Relaxed surfaces of In2Rh (Fddd)

Miller indices refer to the conventional cell with roughly a = 5.3 Å, b = 9.9 Å, c = 18.0 Å. A slab's termination, or an adsorbate's site, needn't be the most stable one. Unless it was free, the lattice is the bulk crystal's, which may come from another functional.

A (011) slab (16 In and 8 Rh atoms), relaxed in r2SCAN:
24
Lattice="5.3148 0 0 0 10.2803 0 0 0 21.4927" pbc="T T F"
In 1.761 2.473 7.203
In 0.896 7.613 7.203
In 4.504 4.724 7.555
In 3.468 9.864 7.555
Rh 4.383 2.052 7.698
Rh 3.589 7.192 7.698
In 0.617 0.577 9.392
In 2.041 5.717 9.392
Rh 0.588 3.421 9.608
Rh 2.069 8.561 9.608
In 3.232 2.765 10.046
In 4.74 7.905 10.046
In 4.74 5.121 11.447
In 3.232 10.261 11.447
Rh 2.069 4.464 11.885
Rh 0.588 9.604 11.885
In 0.617 2.169 12.101
In 2.041 7.309 12.101
Rh 4.383 0.694 13.794
Rh 3.589 5.834 13.794
In 3.468 3.161 13.938
In 4.504 8.301 13.938
In 1.761 0.272 14.29
In 0.896 5.412 14.29

A (011) slab with H added as an adsorbate (1 H, 32 In and 16 Rh atoms), relaxed in r2SCAN with the first 24 atoms held:
49
Lattice="-10.6296 0 0 -5.3148 -10.2803 0 0 0 21.4927" pbc="T T F"
In -14.183 -7.807 5.953
In -8.868 -7.807 5.953
In -9.734 -2.667 5.953
In -4.419 -2.667 5.953
In -11.44 -5.556 6.305
In -6.125 -5.556 6.305
In -7.162 -0.416 6.305
In -1.847 -0.416 6.305
Rh -11.561 -8.228 6.448
Rh -6.246 -8.228 6.448
Rh -7.041 -3.088 6.448
Rh -1.726 -3.088 6.448
In -15.328 -9.704 8.142
In -10.013 -9.704 8.142
In -8.589 -4.563 8.142
In -3.274 -4.563 8.142
Rh -10.041 -6.859 8.358
Rh -4.727 -6.859 8.358
Rh -8.56 -1.719 8.358
Rh -3.246 -1.719 8.358
In -12.713 -7.516 8.796
In -7.398 -7.516 8.796
In -11.204 -2.376 8.796
In -5.889 -2.376 8.796
In -11.188 -5.151 10.187
In -5.876 -5.16 10.201
In -7.404 -0.017 10.196
In -2.102 -0.019 10.212
Rh -8.55 -5.812 10.635
Rh -3.237 -5.826 10.628
Rh -10.06 -0.686 10.624
Rh -4.756 -0.674 10.626
In -9.96 -8.131 10.835
In -4.686 -8.119 10.86
In -8.593 -2.97 10.853
In -3.283 -2.966 10.854
Rh -12.351 -4.452 12.539
Rh -7.03 -4.438 12.54
Rh -6.232 -9.586 12.553
Rh -11.505 -9.533 12.626
In -12.438 -7.097 12.646
In -7.15 -7.115 12.679
In -11.478 -1.974 12.689
In -6.121 -1.962 12.678
In -14.167 -10.103 12.988
In -9.729 -4.873 13.037
In -8.851 -9.98 13.085
In -4.408 -4.845 13.052
H -11.35 -8.822 14.047

A (011) slab with S added as an adsorbate (32 In, 16 Rh and 1 S atoms), relaxed in r2SCAN with the first 24 atoms held:
49
Lattice="-10.6296 0 0 -5.3148 -10.2803 0 0 0 21.4927" pbc="T T F"
In -14.183 -7.807 5.953
In -8.868 -7.807 5.953
In -9.734 -2.667 5.953
In -4.419 -2.667 5.953
In -11.44 -5.556 6.305
In -6.125 -5.556 6.305
In -7.162 -0.416 6.305
In -1.847 -0.416 6.305
Rh -11.561 -8.228 6.448
Rh -6.246 -8.228 6.448
Rh -7.041 -3.088 6.448
Rh -1.726 -3.088 6.448
In -15.328 -9.704 8.142
In -10.013 -9.704 8.142
In -8.589 -4.563 8.142
In -3.274 -4.563 8.142
Rh -10.041 -6.859 8.358
Rh -4.727 -6.859 8.358
Rh -8.56 -1.719 8.358
Rh -3.246 -1.719 8.358
In -12.713 -7.516 8.796
In -7.398 -7.516 8.796
In -11.204 -2.376 8.796
In -5.889 -2.376 8.796
In -11.195 -5.165 10.147
In -7.378 -0.011 10.18
In -2.082 -0.03 10.209
In -5.879 -5.154 10.251
Rh -8.545 -5.809 10.607
Rh -10.023 -0.67 10.631
Rh -4.711 -0.714 10.643
Rh -3.259 -5.822 10.658
In -9.984 -8.131 10.835
In -4.685 -8.128 10.847
In -8.579 -2.971 10.849
In -3.275 -2.985 10.871
Rh -11.551 -9.578 12.532
Rh -12.248 -4.446 12.493
Rh -6.228 -9.591 12.551
In -7.216 -7.151 12.623
Rh -7.114 -4.45 12.598
In -12.366 -7.112 12.674
In -11.404 -1.974 12.694
In -6.085 -1.918 12.72
In -14.152 -10.04 13.036
In -8.855 -10.032 13.045
In -9.709 -4.904 13.047
In -4.173 -5.039 13.077
S -5.778 -3.766 14.452

A (011) slab with S added as an adsorbate (32 In, 16 Rh and 1 S atoms), relaxed in r2SCAN with the first 24 atoms held:
49
Lattice="-10.6296 0 0 -5.3148 -10.2803 0 0 0 21.4927" pbc="T T F"
In -14.183 -7.807 5.953
In -8.868 -7.807 5.953
In -9.734 -2.667 5.953
In -4.419 -2.667 5.953
In -11.44 -5.556 6.305
In -6.125 -5.556 6.305
In -7.162 -0.416 6.305
In -1.847 -0.416 6.305
Rh -11.561 -8.228 6.448
Rh -6.246 -8.228 6.448
Rh -7.041 -3.088 6.448
Rh -1.726 -3.088 6.448
In -15.328 -9.704 8.142
In -10.013 -9.704 8.142
In -8.589 -4.563 8.142
In -3.274 -4.563 8.142
Rh -10.041 -6.859 8.358
Rh -4.727 -6.859 8.358
Rh -8.56 -1.719 8.358
Rh -3.246 -1.719 8.358
In -12.713 -7.516 8.796
In -7.398 -7.516 8.796
In -11.204 -2.376 8.796
In -5.889 -2.376 8.796
In -11.196 -5.172 10.21
In -5.887 -5.169 10.21
In -7.386 -0.004 10.244
In -2.063 -0.029 10.211
Rh -8.559 -5.825 10.627
Rh -3.25 -5.815 10.634
Rh -10.031 -0.702 10.622
Rh -4.707 -0.659 10.638
In -9.94 -8.156 10.8
In -4.705 -8.132 10.835
In -3.285 -2.969 10.849
In -8.628 -3.005 10.899
Rh -6.227 -9.599 12.545
Rh -7.04 -4.464 12.54
Rh -12.377 -4.445 12.532
Rh -11.478 -9.515 12.624
In -6.135 -1.959 12.626
In -12.648 -7.111 12.703
In -7.168 -7.137 12.737
In -11.4 -2.009 12.689
In -14.163 -10.043 13.018
In -8.796 -10.031 13.118
In -9.794 -5.176 13.076
In -4.431 -4.807 13.078
S -10.38 -7.805 13.949
